Relaxed surfaces of La2MgCu2 (P4/mbm)

Miller indices refer to the conventional cell with roughly a = 7.9 Å, c = 4.0 Å. A slab's termination, or an adsorbate's site, needn't be the most stable one. Unless it was free, the lattice is the bulk crystal's, which may come from another functional.

A (201) slab (16 Cu, 16 La and 8 Mg atoms), relaxed in r2SCAN+rVV10:
40
Lattice="7.9483 0 0 0 11.0615 0 0 0 25.2411" pbc="T T F"
Cu 6.865 1.814 8.123
La 5.292 4.407 8.121
Cu 5.058 7.345 8.123
La 6.631 9.938 8.121
Mg 4.025 1.148 8.669
Mg 7.897 6.678 8.669
La 1.381 3.503 8.896
La 2.593 9.033 8.896
Cu 0.956 0.539 9.068
Cu 3.019 6.07 9.068
Cu 7 4.458 10.48
Cu 4.922 9.989 10.48
La 6.599 1.468 10.924
La 5.323 6.999 10.924
Mg 3.977 3.738 11.143
Mg 7.946 9.269 11.143
La 2.517 0.598 11.709
La 1.457 6.129 11.709
Cu 0.924 3.169 11.821
Cu 3.051 8.699 11.821
Cu 4.898 1.64 13.42
Cu 7.025 7.171 13.42
La 6.491 4.211 13.532
La 5.431 9.741 13.532
Mg 0.003 1.07 14.098
Mg 3.972 6.601 14.098
La 2.625 3.34 14.317
La 1.349 8.871 14.317
Cu 3.026 0.35 14.762
Cu 0.948 5.881 14.762
Cu 4.93 4.269 16.173
Cu 6.993 9.8 16.173
La 5.355 1.306 16.345
La 6.567 6.837 16.345
Mg 0.051 3.661 16.572
Mg 3.923 9.192 16.572
La 1.317 0.401 17.12
Cu 2.891 2.994 17.118
La 2.657 5.932 17.12
Cu 1.084 8.525 17.118

A (211) slab (32 Cu, 32 La and 16 Mg atoms), relaxed in r2SCAN+rVV10:
80
Lattice="11.0615 0 0 5.3502 16.8303 0 0 0 26.0823" pbc="T T F"
Mg 1.218 0.431 8.203
La 11.971 7.803 8.758
La 14.483 16.089 8.775
Cu 8.923 8.009 9.024
Cu 11.485 16.48 8.957
La 1.599 3.743 9.141
Cu 4.569 4.033 9.093
La 6.176 6.655 9.09
La 8.959 14.891 9.086
La 4.306 12.027 9.178
Cu 7.221 12.385 9.154
Mg 9.472 5.207 9.282
Cu 10.218 2.005 9.446
Mg 12.181 13.466 9.38
Cu 5.936 14.589 9.403
La 7.185 2.505 9.545
Cu 3.221 6.155 9.597
La 9.828 10.852 9.617
Cu 12.769 10.608 9.659
Mg 3.924 1.357 10.122
Mg 6.683 9.832 10.452
Cu 7.307 4.936 11.231
Cu 8.794 0.677 11.257
Cu 11.452 9.056 11.305
La 0.749 0.118 11.369
La 3.433 8.63 11.386
Cu 9.991 13.278 11.359
Mg 12.114 6.016 11.635
Mg 14.758 14.337 11.607
La 11.659 15.921 11.724
La 4.361 4.596 11.839
La 8.951 7.496 11.804
La 6.973 13.065 11.887
Cu 1.761 2.939 11.97
Cu 5.963 7.139 11.975
Cu 4.436 11.378 12.038
Cu 8.684 15.501 11.974
La 9.888 3.387 12.169
La 12.534 11.778 12.367
Mg 6.751 2.267 13.03
Mg 9.3 10.687 13.053
La 3.516 1.176 13.715
La 6.162 9.568 13.913
Cu 0.553 1.576 14.044
Cu 10.087 5.815 14.107
Cu 3.228 10.015 14.113
Cu 12.716 14.283 14.108
La 11.69 8.359 14.243
La 14.428 16.719 14.195
La 7.1 5.458 14.279
Mg 3.936 6.938 14.447
La 9.742 13.863 14.358
Mg 6.643 15.447 14.476
La 1.556 4.324 14.697
La 4.24 12.837 14.714
Cu 11.41 16.507 14.723
Cu 4.598 3.898 14.778
Cu 7.256 12.277 14.825
Cu 8.744 8.018 14.851
Mg 9.368 3.122 15.63
Mg 12.127 11.597 15.961
Cu 3.282 2.346 16.423
La 6.222 2.103 16.466
Cu 12.829 6.799 16.486
La 8.865 10.449 16.537
Cu 5.833 10.949 16.636
Cu 15.465 15.195 16.679
Mg 9.22 16.318 16.702
Mg 6.578 7.747 16.801
Cu 8.829 0.569 16.929
La 0.683 0.927 16.904
La 3.39 9.211 16.941
La 9.874 6.299 16.993
Cu 11.482 8.921 16.989
La 12.442 14.894 16.997
Cu 7.128 4.945 17.059
Cu 9.916 13.305 17.125
La 4.08 5.151 17.324
La 6.918 13.695 17.307
Mg 14.833 12.523 17.879

A (310) slab (20 Cu, 20 La and 10 Mg atoms), relaxed in r2SCAN+rVV10:
50
Lattice="3.8465 0 0 0 25.1347 0 0 0 27.0166" pbc="T T F"
La 0 14.27 8.132
Cu 1.923 22.62 8.135
La 0 10.205 8.372
Mg 1.923 17.324 8.548
Cu 1.923 2.271 8.616
Mg 1.923 5.133 8.571
La 0 24.843 8.619
Cu 1.923 7.925 8.776
La 0 20.44 8.82
Cu 1.923 12.315 9.274
Cu 1.923 14.854 10.234
Cu 1.923 0.679 10.633
La 0 3.032 10.679
La 0 7.154 10.815
Cu 1.923 19.368 10.788
Mg 1.923 22.674 10.807
Mg 1.923 10.005 11.194
La 0 17.005 11.315
La 0 12.87 11.591
Cu 1.923 5.073 11.918
La 0 24.81 12.78
La 0 20.597 12.895
Cu 1.923 7.416 13.17
Cu 1.923 18.278 13.286
Mg 1.923 2.513 13.508
Mg 1.923 15.081 13.508
Cu 1.923 11.884 13.731
Cu 1.923 22.745 13.847
La 0 9.565 14.121
La 0 5.352 14.237
Cu 1.923 25.089 15.099
La 0 17.292 15.425
La 0 13.157 15.701
Mg 1.923 20.156 15.822
Mg 1.923 7.488 16.209
Cu 1.923 10.793 16.229
La 0 23.008 16.201
La 0 1.995 16.338
Cu 1.923 4.348 16.384
Cu 1.923 15.308 16.783
Cu 1.923 17.847 17.743
La 0 9.722 18.197
Cu 1.923 22.236 18.24
Cu 1.923 2.756 18.4
La 0 5.318 18.398
Mg 1.923 25.029 18.446
Mg 1.923 12.838 18.469
La 0 19.956 18.645
Cu 1.923 7.541 18.882
La 0 15.891 18.885

A (110) slab (12 Cu, 12 La and 6 Mg atoms), relaxed in r2SCAN+rVV10:
30
Lattice="3.8465 0 0 0 11.2406 0 0 0 32.5009" pbc="T T F"
Mg 1.923 11.06 8.129
La 0 2.788 8.866
Cu 1.923 8.662 9.395
La 0 6.465 10.434
Cu 1.923 4.127 10.636
Cu 1.923 1.464 10.658
La 0 10.312 10.863
Cu 1.923 8.245 11.957
La 0 2.794 12.588
Mg 1.923 5.652 13.308
Mg 1.923 0.028 13.551
La 0 8.442 14.315
Cu 1.923 2.892 14.924
La 0 0.941 16.25
La 0 4.834 16.25
Cu 1.923 7.153 16.25
Cu 1.923 9.811 16.25
Cu 1.923 2.892 17.577
La 0 8.442 18.186
Mg 1.923 0.028 18.95
Mg 1.923 5.652 19.193
La 0 2.794 19.913
Cu 1.923 8.245 20.544
La 0 10.312 21.638
Cu 1.923 1.464 21.843
Cu 1.923 4.127 21.865
La 0 6.465 22.067
Cu 1.923 8.662 23.106
La 0 2.788 23.635
Mg 1.923 11.06 24.371

A (211) slab (16 Cu, 16 La and 8 Mg atoms), relaxed in r2SCAN+rVV10 with the first 18 atoms held:
40
Lattice="8.8301 0 0 -3.3511 10.5417 0 0 0 25.2278" pbc="T T F"
Cu 5.489 8.242 10.504
Cu 1.911 5.528 10.572
La -1.009 6.328 10.834
La 3.137 2.769 10.929
Mg -0.612 9.82 10.881
Cu 0.217 3.57 11.191
Cu 5.469 0.855 11.259
La 2.568 8.392 11.332
Mg 4.641 5.686 12.187
La 6.715 2.98 13.041
Cu 3.813 10.516 13.114
Cu 0.236 7.802 13.183
La -2.685 8.602 13.445
Mg 1.064 1.552 13.492
La 1.462 5.044 13.539
Cu -1.459 5.844 13.801
La 4.243 0.125 13.943
Cu 3.794 3.13 13.87
La -2.173 9.051 7.955
Cu -1.491 6.058 8.087
Cu 3.658 3.143 8.202
La 0.672 3.917 8.294
La 4.88 0.441 8.37
Mg 1.066 7.475 8.385
Cu 2.055 1.214 8.684
Cu 3.697 8.956 8.689
La 4.298 6.099 8.756
Mg 6.284 3.443 9.523
La 8.379 0.695 10.46
Mg 2.943 8.003 15.013
La 4.996 5.254 15.623
Cu 5.507 2.256 15.788
Cu -1.412 10.091 15.857
La 7.877 0.394 16.002
Mg -0.656 3.857 15.978
La -0.272 7.33 16.115
Cu 5.643 8.215 16.186
Cu 1.985 5.409 16.298
La 2.549 2.428 16.399
Mg 1.26 10.335 17.085

A (210) slab (24 Cu, 24 La and 12 Mg atoms), relaxed in r2SCAN+rVV10:
60
Lattice="3.8465 0 0 0 35.5458 0 0 0 26.3038" pbc="T T F"
Mg 1.923 33.343 7.877
Cu 1.923 12.796 8.422
Cu 1.923 30.705 8.441
Cu 1.923 8.33 8.51
Cu 1.923 26.15 8.617
La 0 28.354 8.815
La 0 10.519 8.9
La 0 0.418 9.615
La 0 6.42 9.639
La 0 24.202 9.685
Mg 1.923 3.411 9.787
La 0 18.221 9.785
Mg 1.923 21.188 9.858
La 0 14.246 10.267
La 0 31.931 10.305
Cu 1.923 29.592 10.745
Cu 1.923 11.945 10.754
Cu 1.923 34.216 11.02
Cu 1.923 16.449 11.132
Mg 1.923 8.812 11.291
Mg 1.923 26.649 11.314
Cu 1.923 1.202 11.737
Cu 1.923 5.698 11.748
Cu 1.923 19.031 11.847
Cu 1.923 23.534 11.819
La 0 3.456 12.574
La 0 21.294 12.648
La 0 11.234 12.967
La 0 29.028 13.036
Mg 1.923 14.218 13.152
Mg 1.923 31.991 13.152
La 0 17.203 13.337
La 0 34.955 13.268
La 0 7.142 13.655
La 0 24.98 13.73
Cu 1.923 4.902 14.485
Cu 1.923 9.405 14.457
Cu 1.923 22.739 14.555
Cu 1.923 27.234 14.567
Mg 1.923 1.788 14.99
Mg 1.923 19.625 15.012
Cu 1.923 11.988 15.172
Cu 1.923 29.767 15.284
Cu 1.923 16.492 15.55
Cu 1.923 34.39 15.559
La 0 14.19 16.037
La 0 32.051 15.999
Mg 1.923 7.249 16.446
La 0 10.215 16.519
Mg 1.923 25.026 16.517
La 0 4.234 16.618
La 0 22.016 16.664
La 0 28.019 16.689
La 0 17.918 17.403
La 0 0.083 17.489
Cu 1.923 2.286 17.686
Cu 1.923 20.107 17.794
Cu 1.923 15.641 17.882
Cu 1.923 33.277 17.863
Mg 1.923 30.639 18.427

A (210) slab (12 Cu, 12 La and 6 Mg atoms), relaxed in r2SCAN+rVV10 with the first 12 atoms held:
30
Lattice="3.8465 0 0 0 17.7729 0 0 0 25.8828" pbc="T T F"
Cu 1.923 16.51 10.954
Mg 1.923 8.886 11.375
Cu 1.923 1.263 11.796
Cu 1.923 5.753 11.889
La 0 3.49 12.538
La 0 11.278 13.088
Mg 1.923 14.218 13.152
La 0 17.159 13.216
La 0 7.173 13.766
Cu 1.923 4.911 14.415
Cu 1.923 9.401 14.508
Mg 1.923 1.777 14.929
Mg 1.923 15.628 7.936
Cu 1.923 12.965 8.471
Cu 1.923 8.398 8.619
La 0 10.595 8.882
La 0 0.527 9.627
La 0 6.485 9.733
Mg 1.923 3.494 9.761
La 0 14.181 10.335
Cu 1.923 11.87 10.796
Cu 1.923 11.953 15.294
Cu 1.923 16.502 15.475
La 0 14.196 16.023
La 0 4.204 16.554
Mg 1.923 7.214 16.553
La 0 10.164 16.619
La 0 0.148 17.332
Cu 1.923 2.328 17.718
Cu 1.923 15.66 17.828

A (001) slab (12 Cu, 12 La and 6 Mg atoms), relaxed in r2SCAN+rVV10 with the first 10 atoms held:
30
Lattice="7.9483 0 0 0 7.9483 0 0 0 25.2562" pbc="T T F"
La 2.602 1.373 11.666
La 6.576 2.602 11.666
La 1.373 5.347 11.666
La 5.347 6.576 11.666
Mg 0 0 13.59
Cu 4.916 0.941 13.59
Cu 0.941 3.033 13.59
Mg 3.974 3.974 13.59
Cu 7.007 4.916 13.59
Cu 3.033 7.007 13.59
La 2.586 1.389 7.966
La 6.56 2.586 7.966
La 1.389 5.363 7.966
La 5.363 6.56 7.966
Cu 4.932 0.957 9.673
Cu 0.957 3.017 9.673
Cu 6.991 4.932 9.673
Cu 3.017 6.991 9.673
Mg 0 0 9.786
Mg 3.974 3.974 9.786
La 2.586 1.388 15.531
La 6.56 2.586 15.531
La 1.388 5.363 15.531
La 5.363 6.56 15.531
Cu 4.875 0.901 17.398
Cu 0.901 3.073 17.398
Cu 7.047 4.875 17.398
Cu 3.073 7.047 17.398
Mg 0 0 17.515
Mg 3.974 3.974 17.515
